Relaxed structures: P63/mmc Mg(0001) on P63/mcm Sc5Si3(0001)

19 cells of Mg(0001) on 3 of Sc5Si3(0001), with [8-1-70] along [1-100]; the film is strained by −0.3% and −0.3% in the plane and +0.3% along its normal. The learned potential PET-MAD placed the film on the substrate, for up to three pairs of terminations. DFT then relaxed up to 6 Å on each side of the interface, with the rest of the substrate held and the rest of the film rigid, and the same atoms of each slab alone.

The interface (Mg95Sc60Si36), relaxed in r2SCAN+rVV10:
191
Lattice="0 13.6526 0 -11.8235 -6.8263 0 0 0 35.84" pbc="T T F"
Sc -5.821 -0.001 6.643
Sc -8.916 1.789 6.647
Sc -1.033 1.789 6.647
Sc -9.762 6.825 6.643
Sc -1.879 6.825 6.643
Sc -4.974 8.615 6.647
Si -10.334 -4.252 6.677
Si -6.395 -2.579 6.683
Sc -8.914 -1.783 6.656
Si -10.861 0.001 6.69
Si -2.978 0.001 6.69
Si -6.393 2.574 6.677
Si -10.336 4.247 6.683
Si -2.454 4.247 6.683
Sc -4.973 5.043 6.656
Si -6.92 6.827 6.69
Si -2.452 9.401 6.677
Sc -1.032 11.869 6.656
Sc -7.886 -4.548 7.836
Sc -3.944 2.278 7.836
Sc -7.883 4.548 7.835
Sc 0 4.548 7.835
Sc -0.003 9.104 7.836
Sc -3.942 11.374 7.835
Sc -10.852 -5.143 9.419
Si -9.428 -2.676 9.402
Sc -6.912 -1.68 9.421
Sc -9.823 0.002 9.422
Si -4.792 0.001 9.393
Sc -1.941 0.002 9.422
Sc -6.911 1.684 9.419
Si -9.429 2.678 9.395
Si -1.547 2.678 9.395
Si -5.487 4.15 9.402
Sc -10.853 5.147 9.421
Sc -2.971 5.147 9.421
Si -8.733 6.828 9.393
Sc -5.882 6.829 9.422
Si -0.851 6.828 9.393
Sc -2.969 8.51 9.419
Si -5.488 9.505 9.395
Si -1.546 10.976 9.402
Sc -7.884 -4.551 10.837
Sc -3.944 -2.275 10.837
Sc -3.942 2.275 10.837
Sc -7.886 4.552 10.837
Sc -0.003 4.552 10.837
Sc -0.001 9.101 10.837
Si -10.276 -4.129 12.306
Si -6.323 -2.69 12.306
Sc -8.845 -1.659 12.273
Si -11.001 0.004 12.316
Sc -5.962 0.005 12.269
Si -3.112 0.006 12.313
Sc -8.842 1.656 12.279
Sc -0.963 1.663 12.272
Si -6.324 2.69 12.311
Si -10.271 4.125 12.313
Si -2.394 4.13 12.316
Sc -4.901 5.159 12.271
Sc -9.909 6.826 12.272
Si -7.053 6.819 12.308
Sc -2.029 6.831 12.279
Sc -4.897 8.488 12.273
Si -2.38 9.522 12.313
Sc -0.957 11.993 12.279
Sc -7.884 -4.551 13.734
Sc -3.931 -2.266 13.753
Sc -3.945 2.275 13.786
Sc -7.878 4.531 13.755
Sc -0.019 4.554 13.758
Sc -0.001 9.1 13.777
Sc -10.874 -5.149 15.047
Sc -6.907 -1.659 15.043
Sc -5.873 6.812 15.044
Sc -9.823 -0.006 15.085
Sc -1.936 -0.003 15.09
Sc -6.917 1.674 15.089
Sc -10.848 5.151 15.08
Sc -2.976 5.153 15.093
Sc -2.977 8.508 15.084
Si -9.444 -2.715 15.165
Si -4.744 0.022 15.232
Si -9.463 2.698 15.209
Si -1.593 2.709 15.232
Si -5.491 4.101 15.235
Si -8.691 6.832 15.161
Si -0.814 6.846 15.21
Si -5.514 9.539 15.161
Si -1.545 10.94 15.207
Sc -7.9 4.537 16.629
Sc -0.011 4.567 16.628
Sc -7.879 9.097 16.615
Sc -3.931 11.376 16.626
Sc -3.94 2.267 16.807
Sc -0.001 9.098 16.79
Mg -8.682 -1.672 17.715
Mg -9.976 6.971 17.722
Mg -4.991 8.354 17.714
Mg -6.125 0.08 17.795
Mg -8.823 1.466 17.769
Mg -0.954 1.476 17.806
Mg -4.749 5.262 17.791
Mg -2.204 6.909 17.785
Mg -0.803 12.105 17.767
Mg -11.171 -0.153 18.819
Mg -10.05 4.046 18.827
Mg -2.432 9.76 18.825
Mg -3.352 -0.344 18.901
Mg -6.5 3.065 18.893
Mg -1.988 4.091 18.891
Mg -10.659 -3.639 19.014
Mg -5.716 -2.605 19.011
Mg -7.28 6.262 19.004
Mg -7.888 -4.545 19.483
Mg -3.949 2.276 20.56
Mg -8.336 -1.032 20.872
Mg -10.722 6.975 20.873
Mg -4.631 7.742 20.86
Mg -10.141 1.597 21.179
Mg -1.457 7.989 21.166
Mg -0.262 10.93 21.17
Mg -5.204 -0.53 21.373
Mg -0.886 2.608 21.381
Mg -5.768 4.77 21.374
Mg -11.453 -1.394 21.478
Mg -2.033 -0.192 21.538
Mg -7.063 1.866 21.535
Mg -8.842 4.464 21.483
Mg -2.766 5.192 21.521
Mg -3.391 10.626 21.479
Mg -9.569 -3.828 21.722
Mg -6.44 -3.437 21.724
Mg -7.671 7.3 21.722
Mg -10.999 -4.896 24.047
Mg -7.887 -4.537 24.047
Mg -9.754 -2.022 24.047
Mg -6.643 -1.663 24.047
Mg -3.531 -1.304 24.047
Mg -11.621 0.493 24.047
Mg -8.51 0.852 24.047
Mg -5.398 1.211 24.047
Mg -2.287 1.571 24.047
Mg -10.376 3.367 24.047
Mg -7.265 3.726 24.047
Mg -4.154 4.086 24.047
Mg -1.042 4.445 24.047
Mg -9.132 6.241 24.047
Mg -6.02 6.601 24.047
Mg -2.909 6.96 24.047
Mg -4.776 9.475 24.047
Mg -1.664 9.834 24.047
Mg -0.42 12.708 24.047
Mg -9.546 -3.82 26.648
Mg -6.435 -3.461 26.648
Mg -11.413 -1.305 26.648
Mg -8.301 -0.946 26.648
Mg -5.19 -0.586 26.648
Mg -2.079 -0.227 26.648
Mg -10.168 1.569 26.648
Mg -7.057 1.929 26.648
Mg -3.945 2.288 26.648
Mg -0.834 2.647 26.648
Mg -8.924 4.443 26.648
Mg -5.812 4.803 26.648
Mg -2.701 5.162 26.648
Mg -10.791 6.958 26.648
Mg -7.679 7.318 26.648
Mg -4.568 7.677 26.648
Mg -1.456 8.036 26.648
Mg -3.323 10.551 26.648
Mg -0.212 10.911 26.648
Mg -10.999 -4.897 29.269
Mg -7.888 -4.537 29.269
Mg -9.754 -2.022 29.269
Mg -6.643 -1.663 29.269
Mg -3.532 -1.304 29.269
Mg -11.621 0.493 29.269
Mg -8.51 0.852 29.269
Mg -5.398 1.211 29.269
Mg -2.287 1.57 29.269
Mg -10.377 3.367 29.269
Mg -7.265 3.726 29.269
Mg -4.154 4.085 29.269
Mg -1.042 4.445 29.269
Mg -9.132 6.241 29.269
Mg -6.021 6.6 29.269
Mg -2.909 6.96 29.269
Mg -4.776 9.475 29.269
Mg -1.665 9.834 29.269
Mg -0.42 12.708 29.269

The strained slab of P63/mmc Mg(0001) alone (Mg95), relaxed in r2SCAN+rVV10:
95
Lattice="0 13.6526 0 -11.8235 -6.8263 0 0 0 24" pbc="T T F"
Mg -11.006 -4.898 6.781
Mg -7.896 -4.539 6.783
Mg -9.761 -2.023 6.786
Mg -6.649 -1.663 6.783
Mg -3.538 -1.304 6.784
Mg -11.628 0.492 6.782
Mg -8.518 0.851 6.787
Mg -5.406 1.208 6.785
Mg -2.294 1.57 6.78
Mg -10.385 3.366 6.781
Mg -7.274 3.723 6.782
Mg -4.161 4.085 6.786
Mg -1.049 4.445 6.783
Mg -9.139 6.241 6.785
Mg -6.029 6.6 6.782
Mg -2.917 6.959 6.785
Mg -4.782 9.474 6.787
Mg -1.672 9.834 6.783
Mg -0.426 12.707 6.784
Mg -9.552 -3.816 9.402
Mg -6.443 -3.456 9.404
Mg -11.42 -1.301 9.405
Mg -8.306 -0.942 9.404
Mg -5.195 -0.585 9.402
Mg -2.083 -0.224 9.402
Mg -10.174 1.572 9.403
Mg -7.058 1.931 9.405
Mg -3.95 2.29 9.402
Mg -0.839 2.65 9.402
Mg -8.931 4.444 9.401
Mg -5.818 4.806 9.402
Mg -2.706 5.166 9.405
Mg -10.796 6.963 9.404
Mg -7.685 7.319 9.407
Mg -4.575 7.678 9.403
Mg -1.463 8.042 9.402
Mg -3.328 10.555 9.404
Mg -0.216 10.914 9.406
Mg -11.004 -4.898 11.998
Mg -7.893 -4.539 11.998
Mg -9.76 -2.024 11.998
Mg -6.648 -1.665 11.998
Mg -3.537 -1.305 11.998
Mg -11.626 0.491 11.998
Mg -8.515 0.85 11.998
Mg -5.404 1.209 11.998
Mg -2.292 1.569 11.998
Mg -10.382 3.365 11.998
Mg -7.27 3.724 11.998
Mg -4.159 4.084 11.998
Mg -1.048 4.443 11.998
Mg -9.137 6.239 11.998
Mg -6.026 6.599 11.998
Mg -2.914 6.958 11.998
Mg -4.781 9.473 11.998
Mg -1.67 9.832 11.998
Mg -0.425 12.706 11.998
Mg -9.551 -3.822 14.6
Mg -6.44 -3.463 14.6
Mg -11.418 -1.307 14.6
Mg -8.307 -0.948 14.6
Mg -5.195 -0.588 14.6
Mg -2.084 -0.229 14.6
Mg -10.174 1.567 14.6
Mg -7.062 1.927 14.6
Mg -3.951 2.286 14.6
Mg -0.839 2.645 14.6
Mg -8.929 4.442 14.6
Mg -5.818 4.801 14.6
Mg -2.706 5.16 14.6
Mg -10.796 6.956 14.6
Mg -7.684 7.316 14.6
Mg -4.573 7.675 14.6
Mg -1.462 8.034 14.6
Mg -3.329 10.549 14.6
Mg -0.217 10.909 14.6
Mg -11.004 -4.898 17.22
Mg -7.893 -4.539 17.22
Mg -9.76 -2.024 17.22
Mg -6.648 -1.665 17.22
Mg -3.537 -1.306 17.22
Mg -11.627 0.491 17.22
Mg -8.515 0.85 17.22
Mg -5.404 1.209 17.22
Mg -2.292 1.569 17.22
Mg -10.382 3.365 17.22
Mg -7.271 3.724 17.22
Mg -4.159 4.083 17.22
Mg -1.048 4.443 17.22
Mg -9.137 6.239 17.22
Mg -6.026 6.598 17.22
Mg -2.915 6.958 17.22
Mg -4.782 9.473 17.22
Mg -1.67 9.832 17.22
Mg -0.426 12.706 17.22

The interface (Mg95Sc60Si36), relaxed in r2SCAN+rVV10:
191
Lattice="0 13.6526 0 -11.8235 -6.8263 0 0 0 35.84" pbc="T T F"
Sc -7.88 -4.548 6.51
Sc -11.818 -2.268 6.509
Sc -3.936 -2.268 6.509
Sc -11.821 2.278 6.51
Sc -3.939 2.278 6.51
Sc -7.877 4.558 6.509
Si -10.242 -4.091 7.846
Si -6.298 -2.735 7.845
Si -11.037 0.002 7.848
Si -3.154 0.002 7.848
Si -6.301 2.735 7.846
Si -10.239 4.091 7.845
Si -2.357 4.091 7.845
Si -7.096 6.829 7.848
Si -2.36 9.561 7.846
Sc -8.845 -1.672 8.114
Sc -5.95 -0.001 8.11
Sc -8.844 1.673 8.116
Sc -0.962 1.673 8.116
Sc -4.904 5.154 8.114
Sc -9.891 6.826 8.11
Sc -2.009 6.826 8.11
Sc -4.903 8.499 8.116
Sc -0.963 11.98 8.114
Sc -7.881 -4.55 9.379
Sc -11.821 -2.276 9.378
Sc -11.822 2.276 9.379
Sc -3.94 2.276 9.379
Sc -7.88 4.55 9.378
Sc -3.939 11.377 9.378
Si -9.424 -2.675 10.827
Si -4.792 0.001 10.826
Si -9.425 2.675 10.825
Si -1.543 2.675 10.825
Si -5.483 4.151 10.827
Si -8.733 6.828 10.826
Si -0.851 6.828 10.826
Si -5.484 9.502 10.825
Si -1.542 10.978 10.827
Sc -10.857 -5.156 10.878
Sc -6.918 -1.666 10.877
Sc -9.806 0.001 10.88
Sc -1.924 0.001 10.88
Sc -6.916 1.67 10.878
Sc -10.859 5.16 10.877
Sc -2.976 5.16 10.877
Sc -5.865 6.828 10.88
Sc -2.975 8.496 10.878
Sc -3.93 2.315 12.31
Sc -7.851 4.574 12.306
Sc -0.035 4.566 12.305
Sc -7.85 9.075 12.308
Sc -0.036 9.089 12.309
Sc -3.938 11.338 12.305
Sc -8.844 -1.661 13.645
Sc -5.963 -0.002 13.639
Sc -8.839 1.666 13.643
Si -10.265 -4.128 13.697
Si -3.115 -0.001 13.695
Sc -0.951 1.653 13.667
Si -10.262 4.129 13.698
Sc -9.912 6.826 13.669
Sc -2.014 6.829 13.746
Sc -4.906 8.492 13.745
Sc -0.954 11.999 13.669
Si -6.34 -2.69 13.757
Si -10.984 0.013 13.756
Si -6.322 2.679 13.755
Sc -4.901 5.156 13.751
Si -2.356 4.102 13.866
Si -7.09 6.818 13.86
Si -2.375 9.556 13.857
Sc -7.957 -4.452 15.284
Sc -11.701 -2.248 15.269
Sc -4.023 -2.179 15.266
Sc -3.993 2.153 15.286
Sc -11.698 2.293 15.283
Sc -7.915 4.434 15.269
Si -1.546 2.734 16.251
Si -8.679 6.796 16.259
Si -1.595 10.946 16.261
Sc -10.86 -5.193 16.449
Sc -6.947 -1.651 16.447
Sc -9.779 0.017 16.447
Sc -6.915 1.637 16.447
Sc -10.89 5.176 16.448
Sc -1.892 0.017 16.453
Sc -2.89 5.141 16.466
Sc -5.92 6.762 16.465
Sc -3.001 8.576 16.462
Si -5.441 4.086 16.557
Si -0.813 6.897 16.559
Si -5.564 9.501 16.557
Si -9.475 -2.708 16.837
Si -9.433 2.735 16.849
Si -4.737 -0.028 16.856
Mg -4.338 10.821 18.545
Mg -7.455 -3.745 18.637
Mg -11.338 1.505 18.642
Mg -4.855 2.244 18.643
Mg -7.191 4.489 18.554
Mg -0.297 5.188 18.567
Mg -1.768 2.555 18.914
Mg -8.722 7.086 18.92
Mg -1.326 10.847 18.926
Mg -11.818 -6.823 19.03
Mg -4.151 5.095 19.134
Mg -2.333 7.521 19.139
Mg -5.338 7.884 19.137
Mg -9.07 -1.23 19.15
Mg -6.226 -0.414 19.156
Mg -8.348 1.648 19.154
Mg -10.441 -4.019 19.272
Mg -3.116 -0.205 19.282
Mg -10.081 4.233 19.277
Mg -6.019 -2.542 21.379
Mg -11.022 -0.339 21.382
Mg -6.617 2.888 21.395
Mg -3.547 3.204 21.503
Mg -7.279 8.297 21.51
Mg -1.009 8.985 21.517
Mg -0.398 3.62 21.565
Mg -8.496 5.36 21.57
Mg -2.94 11.504 21.575
Mg -10.355 -5.803 21.665
Mg -9.103 -2.873 21.698
Mg -7.883 0.001 21.738
Mg -4.785 0.386 21.701
Mg -1.62 0.77 21.666
Mg -9.773 2.495 21.697
Mg -11.678 5.042 21.666
Mg -5.454 5.788 21.661
Mg -2.294 6.043 21.659
Mg -4.094 8.652 21.665
Mg -10.585 -3.947 24.202
Mg -7.473 -3.588 24.202
Mg -9.34 -1.073 24.202
Mg -6.229 -0.714 24.202
Mg -3.117 -0.354 24.202
Mg -0.006 0.005 24.202
Mg -11.207 1.442 24.202
Mg -8.095 1.801 24.202
Mg -4.984 2.161 24.202
Mg -1.873 2.52 24.202
Mg -9.962 4.316 24.202
Mg -6.851 4.676 24.202
Mg -3.739 5.035 24.202
Mg -0.628 5.394 24.202
Mg -8.718 7.191 24.202
Mg -5.606 7.55 24.202
Mg -2.495 7.909 24.202
Mg -4.362 10.424 24.202
Mg -1.25 10.783 24.202
Mg -10.376 -5.745 26.803
Mg -9.132 -2.871 26.803
Mg -6.02 -2.511 26.803
Mg -10.999 -0.356 26.803
Mg -7.887 0.004 26.803
Mg -4.776 0.363 26.803
Mg -1.664 0.722 26.803
Mg -9.754 2.519 26.803
Mg -6.643 2.878 26.803
Mg -3.531 3.237 26.803
Mg -0.42 3.596 26.803
Mg -11.621 5.033 26.803
Mg -8.509 5.393 26.803
Mg -5.398 5.752 26.803
Mg -2.287 6.111 26.803
Mg -7.265 8.267 26.803
Mg -4.154 8.626 26.803
Mg -1.042 8.986 26.803
Mg -2.909 11.501 26.803
Mg -10.585 -3.947 29.424
Mg -7.473 -3.588 29.424
Mg -9.34 -1.073 29.424
Mg -6.229 -0.714 29.424
Mg -3.117 -0.354 29.424
Mg -0.006 0.005 29.424
Mg -11.207 1.442 29.424
Mg -8.096 1.801 29.424
Mg -4.984 2.16 29.424
Mg -1.873 2.52 29.424
Mg -9.963 4.316 29.424
Mg -6.851 4.675 29.424
Mg -3.74 5.035 29.424
Mg -0.628 5.394 29.424
Mg -8.718 7.19 29.424
Mg -5.606 7.55 29.424
Mg -2.495 7.909 29.424
Mg -4.362 10.424 29.424
Mg -1.25 10.783 29.424

The interface (Mg95Sc60Si36), relaxed in r2SCAN+rVV10:
191
Lattice="0 13.6526 0 -11.8235 -6.8263 0 0 0 38.4" pbc="T T F"
Sc -3.941 -2.27 7.614
Sc -7.882 4.556 7.614
Sc 0 4.557 7.614
Si -10.357 -4.112 8.945
Si -10.964 -0.09 8.95
Si -3.081 -0.09 8.95
Si -6.416 2.714 8.945
Si -7.022 6.736 8.95
Si -2.475 9.54 8.945
Si -6.259 -2.627 8.954
Si -10.201 4.199 8.954
Si -2.318 4.199 8.954
Sc -8.839 -1.722 9.147
Sc -5.913 0.031 9.139
Sc -8.894 1.692 9.149
Sc -1.011 1.692 9.149
Sc -4.898 5.104 9.147
Sc -9.854 6.858 9.139
Sc -1.972 6.858 9.139
Sc -4.952 8.518 9.149
Sc -0.957 11.93 9.147
Sc -7.884 -4.551 10.256
Sc -3.943 2.276 10.256
Sc -0.002 9.102 10.256
Sc -11.82 -2.276 10.462
Sc -7.879 4.551 10.462
Sc -3.938 11.377 10.462
Si -9.402 -2.683 11.846
Si -4.796 0.025 11.842
Si -9.444 2.661 11.843
Si -1.562 2.661 11.843
Si -5.461 4.143 11.846
Si -8.738 6.851 11.842
Si -0.855 6.851 11.842
Si -5.503 9.487 11.843
Si -1.52 10.97 11.846
Sc -10.858 -5.148 11.873
Sc -6.911 -1.671 11.872
Sc -9.815 -0.002 11.874
Sc -1.933 -0.002 11.874
Sc -6.917 1.678 11.873
Sc -10.852 5.156 11.872
Sc -2.97 5.156 11.872
Sc -5.874 6.824 11.874
Sc -2.976 8.504 11.873
Sc -7.882 -4.551 13.283
Sc -3.941 -2.275 13.283
Sc -3.941 2.275 13.283
Sc -7.882 4.551 13.283
Sc 0 4.551 13.283
Sc 0 9.102 13.283
Sc -8.844 -1.662 14.697
Sc -5.961 -0.002 14.695
Sc -8.839 1.664 14.696
Sc -0.965 1.659 14.716
Sc -9.9 6.835 14.713
Sc -0.953 11.984 14.714
Si -10.28 -4.131 14.761
Si -6.33 -2.696 14.757
Si -10.992 0.005 14.756
Si -3.107 -0.012 14.761
Si -6.324 2.69 14.754
Si -10.259 4.139 14.762
Si -2.386 4.138 14.754
Sc -4.895 5.164 14.751
Si -7.044 6.825 14.75
Sc -2.023 6.832 14.753
Sc -4.902 8.484 14.754
Si -2.392 9.514 14.754
Sc -3.902 2.27 16.185
Sc -0.026 4.542 16.177
Sc -7.873 4.578 16.173
Sc -7.906 9.068 16.184
Sc -0.017 9.139 16.188
Sc -3.918 11.357 16.179
Sc -10.845 -5.146 17.538
Si -9.437 -2.695 17.529
Sc -6.922 -1.673 17.462
Sc -9.809 0.005 17.459
Si -4.766 -0.002 17.533
Sc -1.941 0.001 17.547
Sc -6.909 1.669 17.453
Si -9.436 2.693 17.527
Sc -10.86 5.139 17.545
Si -5.484 4.052 17.587
Si -0.758 6.881 17.593
Si -5.578 9.553 17.585
Si -1.589 2.724 17.68
Sc -2.968 5.166 17.665
Si -8.667 6.839 17.677
Sc -5.865 6.813 17.662
Sc -2.991 8.496 17.672
Si -1.566 10.91 17.682
Mg -11.667 -2.202 19.024
Mg -4.089 -2.183 19.034
Mg -7.906 4.373 19.014
Sc -8.021 -4.464 19.124
Sc -3.94 2.1 19.123
Sc -11.667 2.354 19.132
Mg -0.939 1.497 20.138
Mg -10.061 6.885 20.127
Mg -0.837 12.087 20.139
Mg -8.662 -1.548 20.243
Mg -6.148 0.112 20.245
Mg -8.832 1.455 20.24
Mg -3.949 6.792 20.347
Mg -1.134 6.892 20.343
Mg -5.391 9.2 20.328
Mg -5.317 4.324 20.353
Mg -2.229 4.193 20.656
Mg -7.087 6.641 20.656
Mg -2.523 9.615 20.652
Mg -10.37 -3.906 20.897
Mg -3.259 -0.202 20.898
Mg -10.005 4.113 20.903
Mg -5.984 -2.372 22.423
Mg -10.894 -0.49 22.461
Mg -6.804 2.82 22.49
Mg -3.662 3.087 22.891
Mg -7.304 8.436 22.897
Mg -0.88 8.904 22.905
Mg -7.893 -0.017 22.995
Mg -10.394 -5.792 23.113
Mg -1.638 0.711 23.12
Mg -0.467 3.57 23.065
Mg -11.649 5.03 23.112
Mg -8.497 5.422 23.073
Mg -5.41 5.754 23.065
Mg -2.296 6.073 23.07
Mg -4.133 8.61 23.064
Mg -2.888 11.447 23.058
Mg -9.069 -2.807 23.169
Mg -4.877 0.364 23.163
Mg -9.74 2.408 23.16
Mg -8.937 -4.688 25.622
Mg -10.804 -2.173 25.622
Mg -7.693 -1.814 25.622
Mg -4.581 -1.454 25.622
Mg -9.559 0.701 25.622
Mg -6.448 1.061 25.622
Mg -3.337 1.42 25.622
Mg -0.225 1.779 25.622
Mg -11.426 3.216 25.622
Mg -8.315 3.576 25.622
Mg -5.204 3.935 25.622
Mg -2.092 4.294 25.622
Mg -10.182 6.091 25.622
Mg -7.07 6.45 25.622
Mg -3.959 6.809 25.622
Mg -0.847 7.168 25.622
Mg -5.826 9.324 25.622
Mg -2.714 9.683 25.622
Mg -1.47 12.558 25.622
Mg -10.388 -5.766 28.224
Mg -9.143 -2.891 28.224
Mg -6.032 -2.532 28.224
Mg -11.01 -0.376 28.224
Mg -7.898 -0.017 28.224
Mg -4.787 0.342 28.224
Mg -1.676 0.701 28.224
Mg -9.765 2.498 28.224
Mg -6.654 2.857 28.224
Mg -3.542 3.216 28.224
Mg -0.431 3.576 28.224
Mg -11.632 5.013 28.224
Mg -8.521 5.372 28.224
Mg -5.409 5.731 28.224
Mg -2.298 6.091 28.224
Mg -7.276 8.246 28.224
Mg -4.165 8.605 28.224
Mg -1.053 8.965 28.224
Mg -2.92 11.48 28.224
Mg -8.937 -4.688 30.844
Mg -10.804 -2.173 30.844
Mg -7.692 -1.814 30.844
Mg -4.581 -1.455 30.844
Mg -9.559 0.701 30.844
Mg -6.448 1.06 30.844
Mg -3.337 1.42 30.844
Mg -0.225 1.779 30.844
Mg -11.426 3.216 30.844
Mg -8.315 3.575 30.844
Mg -5.203 3.935 30.844
Mg -2.092 4.294 30.844
Mg -10.182 6.09 30.844
Mg -7.07 6.45 30.844
Mg -3.959 6.809 30.844
Mg -0.847 7.168 30.844
Mg -5.826 9.324 30.844
Mg -2.714 9.683 30.844
Mg -1.47 12.557 30.844
